Relaxed structures from a DFT study of OH adsorbed on hydroxylated hexagonal La2O3(0001), with 10.0 OH per nm²

They can include metastable forms and reference structures, such as a clean host or a free molecule. Learned potentials proposed many of the starting structures, and made any amorphous part.

A slab (H13La36O61, net moment 1 μB), relaxed in r2SCAN+rVV10 with the first 45 atoms held:
110
Lattice="11.7859 0 0 -5.893 10.2069 0 0 0 29" pbc="T T F"
O 1.963 1.134 5
O 5.891 1.134 5
O 9.82 1.134 5
O -0.001 4.536 5
O 3.927 4.536 5
O 7.856 4.536 5
O -1.966 7.938 5
O 1.963 7.938 5
O 5.891 7.938 5
La -0.001 2.267 5.603
La 3.928 2.267 5.603
La 7.856 2.267 5.603
La -1.965 5.67 5.603
La 1.963 5.67 5.603
La 5.892 5.67 5.603
La -3.93 9.072 5.603
La -0.001 9.072 5.603
La 3.928 9.072 5.603
O 3.926 0 7.106
O 7.855 0 7.106
O 11.784 0 7.106
O 1.962 3.402 7.106
O 5.891 3.402 7.106
O 9.82 3.402 7.106
O -0.002 6.805 7.106
O 3.926 6.805 7.106
O 7.855 6.805 7.106
La 1.96 1.131 8.585
La 5.888 1.131 8.585
La 9.817 1.131 8.585
La -0.005 4.533 8.585
La 3.924 4.533 8.585
La 7.853 4.533 8.585
La -1.969 7.936 8.585
La 1.96 7.936 8.585
La 5.888 7.936 8.585
O -0.004 2.265 9.241
O 3.924 2.265 9.241
O 7.853 2.265 9.241
O -1.968 5.668 9.241
O 1.96 5.668 9.241
O 5.889 5.668 9.241
O -3.933 9.07 9.241
O -0.004 9.07 9.241
O 3.924 9.07 9.241
O 5.904 1.044 11.017
O 1.917 1.156 10.996
O 9.852 1.171 10.985
O 5.877 7.964 10.981
O 0.005 4.591 11.143
O 3.984 4.562 11.117
O -1.938 7.885 11.141
O 7.795 4.554 11.175
O 1.938 7.891 11.16
La 3.906 2.199 11.685
La 7.859 2.18 11.69
La -0.018 2.257 11.724
La -2.019 5.623 11.737
La -3.983 9.108 11.749
La -0.003 9.06 11.662
La 2.034 5.608 11.76
La 5.877 5.806 11.762
La 3.969 9.132 11.761
O 0.08 -0.001 13.235
O 5.873 2.746 13.237
O 9.424 3.199 13.237
O 2.454 3.161 13.268
O -4.127 7.185 13.33
O 4.091 7.28 13.316
O 3.538 0.072 13.416
O 8.215 0.217 13.405
H 5.871 3.625 13.7
O 0.028 8.722 13.99
O -0.297 2.823 14.086
O -1.718 5.879 14.131
O 1.718 5.8 14.159
O 5.833 5.149 14.278
La 1.74 1.317 14.671
La 5.901 0.769 14.83
La 8.073 4.71 14.804
La -2.095 8.091 14.832
La 9.789 1.372 14.932
La 3.621 4.494 14.883
La 5.858 7.679 14.857
La 2.115 8.014 14.856
La -0.034 4.862 15.391
O 7.495 2.457 15.637
O 4.082 2.166 15.722
O -4.129 9.324 15.779
O 4.267 9.3 15.78
O 3.877 6.519 16.225
O 7.848 6.595 16.28
O 0.101 7.048 16.338
O 1.841 3.585 16.354
O -2.041 3.816 16.414
O 1.699 9.913 16.414
O 0.001 1.428 16.464
H 3.814 2.263 16.642
H 7.637 2.319 16.58
H 3.731 9.34 16.584
O -1.146 9.589 16.576
H -4.092 9.079 16.708
H -0.02 0.557 16.873
H 1.379 2.959 16.933
H -0.136 7.793 16.907
H 1.031 9.749 17.091
H -1.801 10.095 17.063
H 8.003 6.477 17.221
H 3.776 6.614 17.176
H -1.94 3.475 17.307

A slab (H13La36O61, net moment 1 μB), relaxed in r2SCAN+rVV10 with the first 45 atoms held:
110
Lattice="11.7859 0 0 -5.893 10.2069 0 0 0 29" pbc="T T F"
O 1.963 1.134 5
O 5.891 1.134 5
O 9.82 1.134 5
O -0.001 4.536 5
O 3.927 4.536 5
O 7.856 4.536 5
O -1.966 7.938 5
O 1.963 7.938 5
O 5.891 7.938 5
La -0.001 2.267 5.603
La 3.928 2.267 5.603
La 7.856 2.267 5.603
La -1.965 5.67 5.603
La 1.963 5.67 5.603
La 5.892 5.67 5.603
La -3.93 9.072 5.603
La -0.001 9.072 5.603
La 3.928 9.072 5.603
O 3.926 0 7.106
O 7.855 0 7.106
O 11.784 0 7.106
O 1.962 3.402 7.106
O 5.891 3.402 7.106
O 9.82 3.402 7.106
O -0.002 6.805 7.106
O 3.926 6.805 7.106
O 7.855 6.805 7.106
La 1.96 1.131 8.585
La 5.888 1.131 8.585
La 9.817 1.131 8.585
La -0.005 4.533 8.585
La 3.924 4.533 8.585
La 7.853 4.533 8.585
La -1.969 7.936 8.585
La 1.96 7.936 8.585
La 5.888 7.936 8.585
O -0.004 2.265 9.241
O 3.924 2.265 9.241
O 7.853 2.265 9.241
O -1.968 5.668 9.241
O 1.96 5.668 9.241
O 5.889 5.668 9.241
O -3.933 9.07 9.241
O -0.004 9.07 9.241
O 3.924 9.07 9.241
O 5.892 1.05 11.01
O 1.903 1.133 11.004
O 9.875 1.153 11.013
O 5.891 7.994 10.996
O 3.991 4.572 11.111
O 7.786 4.566 11.109
O -1.934 7.901 11.1
O 1.926 7.901 11.119
O -0.019 4.558 11.278
La 3.899 2.211 11.687
La 7.866 2.214 11.685
La -2.071 5.647 11.742
La 2.042 5.62 11.732
La -3.912 9.08 11.737
La -0.008 9.083 11.68
La 3.921 9.096 11.725
La 0.009 2.215 11.784
La 5.892 5.81 11.753
O 5.871 2.783 13.202
O 5.94 10.082 13.186
O 3.687 0.186 13.344
O 2.37 3.179 13.265
O -4.084 7.153 13.263
O 4.068 7.256 13.312
O 8.13 0.174 13.367
O 9.291 3.158 13.36
H 5.881 3.65 13.681
O 0.011 8.608 14.003
O -1.697 5.79 14.099
O 1.705 5.793 14.086
O -0.072 1.992 14.301
O 5.867 5.171 14.257
La 5.861 0.754 14.759
La 2.074 1.248 14.845
La 3.658 4.544 14.829
La 8.089 4.614 14.816
La 9.566 1.285 14.907
La 5.909 7.621 14.854
La 2.076 7.939 14.891
La 0.009 4.476 14.958
La -1.986 7.919 15.021
O 4.258 2.358 15.701
O 7.427 2.439 15.728
O -4.13 9.155 15.664
O 4.357 9.322 15.752
O 3.878 6.546 16.241
O 0.024 6.725 16.218
O -1.821 3.51 16.305
O 1.819 3.636 16.271
O 7.905 6.435 16.328
O 1.677 9.869 16.367
O -1.26 9.748 16.456
H 3.929 2.101 16.581
H 3.946 9.202 16.615
H -4.018 9.53 16.556
H 7.462 2.223 16.665
H 3.957 0.016 16.977
H 1.997 3.001 16.984
H 0.964 9.743 17.009
H 3.804 6.48 17.197
H -3.884 6.735 17.24
H 0.05 6.821 17.174
O 2.436 1.091 17.299
H -1.939 3.578 17.256
H 2.062 1.056 18.181

A slab (H13La36O61, net moment 1 μB), relaxed in r2SCAN+rVV10 with the first 45 atoms held:
110
Lattice="11.7859 0 0 -5.893 10.2069 0 0 0 29" pbc="T T F"
O 1.963 1.134 5
O 5.891 1.134 5
O 9.82 1.134 5
O -0.001 4.536 5
O 3.927 4.536 5
O 7.856 4.536 5
O -1.966 7.938 5
O 1.963 7.938 5
O 5.891 7.938 5
La -0.001 2.267 5.603
La 3.928 2.267 5.603
La 7.856 2.267 5.603
La -1.965 5.67 5.603
La 1.963 5.67 5.603
La 5.892 5.67 5.603
La -3.93 9.072 5.603
La -0.001 9.072 5.603
La 3.928 9.072 5.603
O 3.926 0 7.106
O 7.855 0 7.106
O 11.784 0 7.106
O 1.962 3.402 7.106
O 5.891 3.402 7.106
O 9.82 3.402 7.106
O -0.002 6.805 7.106
O 3.926 6.805 7.106
O 7.855 6.805 7.106
La 1.96 1.131 8.585
La 5.888 1.131 8.585
La 9.817 1.131 8.585
La -0.005 4.533 8.585
La 3.924 4.533 8.585
La 7.853 4.533 8.585
La -1.969 7.936 8.585
La 1.96 7.936 8.585
La 5.888 7.936 8.585
O -0.004 2.265 9.241
O 3.924 2.265 9.241
O 7.853 2.265 9.241
O -1.968 5.668 9.241
O 1.96 5.668 9.241
O 5.889 5.668 9.241
O -3.933 9.07 9.241
O -0.004 9.07 9.241
O 3.924 9.07 9.241
O 5.899 1.039 11.024
O 1.922 1.168 10.988
O 9.845 1.164 10.985
O 5.878 7.963 10.974
O 3.983 4.553 11.118
O -1.936 7.892 11.135
O 1.94 7.893 11.148
O 7.806 4.546 11.173
O 0 4.603 11.161
La 3.904 2.2 11.677
La 7.861 2.175 11.69
La -0.025 2.25 11.736
La -2.024 5.637 11.745
La 5.88 5.801 11.748
La -3.989 9.119 11.735
La 0.005 9.052 11.667
La 2.038 5.621 11.754
La 3.974 9.124 11.767
O 0.072 0.047 13.167
O 5.87 2.738 13.234
O 2.451 3.145 13.287
O 9.425 3.172 13.264
O -4.116 7.201 13.296
O 4.103 7.201 13.28
O 3.513 0.07 13.443
O 8.194 0.189 13.4
H 5.892 3.619 13.695
O -0.008 8.694 14.001
O -0.285 2.807 14.123
O 1.717 5.8 14.154
O -1.738 5.879 14.16
O 5.879 5.127 14.272
La 1.746 1.306 14.677
La 5.881 0.755 14.804
La 3.645 4.51 14.83
La 8.1 4.653 14.835
La 5.89 7.602 14.835
La -2.154 8.101 14.846
La 9.79 1.325 14.938
La 2.099 8.014 14.895
La -0.028 4.879 15.38
O 4.23 9.207 15.605
O 4.087 2.196 15.706
O 7.492 2.434 15.674
O -4.181 9.277 15.819
O 3.894 6.471 16.249
O 7.862 6.501 16.27
O 1.803 3.589 16.364
O -1.916 3.652 16.423
O 0.151 7.037 16.383
O 1.646 9.955 16.396
O -0.02 1.089 16.481
H -4.753 9.726 16.468
H 7.608 2.101 16.572
H 4.174 9.311 16.562
O -1.186 9.602 16.566
H 4.005 2.106 16.66
H -0.133 7.801 16.902
H 0.05 1.927 16.95
H -3.878 6.903 17.14
H 1.01 9.77 17.098
H -1.947 9.925 17.057
H 3.779 6.566 17.198
H 2.025 3.342 17.265
H 9.569 3.595 17.333
